Relaxed point defects in CsAsS (R-3)

Each is one defect in a periodic cell, named by the atoms that it adds and removes. Nearby atoms may have rearranged, and its site needn't be the most stable one. Unless it was free, the lattice is the bulk crystal's, which may come from another functional.

One As vacancy (As23Cs24S24, net moment 1 μB), relaxed in r2SCAN+rVV10:
71
Lattice="10.3589 -5.9807 -6.9297 0 11.9615 -6.9297 20.7178 11.9615 -6.9297" pbc="T T T"
Cs 27.839 14.561 -18.165
S 24.772 13.121 -17.364
As 22.759 12.543 -16.601
Cs 29.584 10.677 -16.462
Cs 17.349 8.465 -14.714
Cs 25.302 10.812 -14.699
Cs 24.054 15.429 -14.726
Cs 19.456 16.669 -14.654
S 13.364 6.357 -13.844
S 27.96 9.005 -13.844
S 19.886 20.117 -13.827
As 20.448 22.142 -13.055
Cs 19.519 4.566 -12.957
As 22.159 10.471 -12.874
As 18.626 11.369 -12.858
Cs 14.978 16.769 -12.937
As 21.211 13.954 -12.829
S 19.62 7.882 -12.206
S 24.708 13.065 -12.17
S 17.712 14.884 -12.208
S 23.672 9.015 -12.126
S 16.605 10.757 -12.112
S 21.721 15.966 -12.018
Cs 13.529 8.984 -11.591
As 20.142 9.924 -11.481
As 22.68 12.462 -11.452
As 19.186 13.392 -11.458
Cs 14.903 4.683 -11.263
Cs 26.464 7.168 -11.277
Cs 9.11 10.627 -11.251
As 21.266 2.023 -11.061
As 11.837 16.497 -11.044
S 17.767 2.984 -10.394
S 9.296 13.922 -10.391
S 21.792 4.063 -10.336
S 13.346 15.023 -10.334
As 19.251 1.501 -9.648
Cs 22.006 7.4 -9.595
Cs 4.694 10.732 -9.595
As 9.828 15.952 -9.632
Cs 16.108 13.091 -9.541
As 8.381 5.467 -9.35
As 10.934 7.977 -9.36
Cs 17.452 8.613 -9.403
As 11.865 4.532 -9.313
S 9.339 1.97 -8.666
S 14.446 7.086 -8.733
S 7.444 8.96 -8.706
S 11.504 10.029 -8.72
S 13.35 3.048 -8.579
S 6.362 4.874 -8.622
As 8.926 7.478 -7.954
As 9.844 4.007 -7.933
As 12.431 6.55 -7.944
As 10.715 -3.783 -7.787
Cs 16.075 1.18 -7.835
Cs 11.665 13.319 -7.849
As 1.81 10.567 -7.634
As 18.863 11.517 -7.556
S 11.341 -1.789 -7.062
S 3.078 8.841 -6.965
S 16.846 10.879 -6.83
As 8.884 -4.336 -6.248
Cs 11.662 1.424 -6.057
Cs 5.848 7.147 -6.087
Cs 13.758 9.431 -6.124
Cs 7.022 2.565 -6.021
Cs 1.366 7.329 -4.322
As 8.345 5.443 -4.095
S 6.319 4.838 -3.376
Cs 3.291 3.25 -2.594
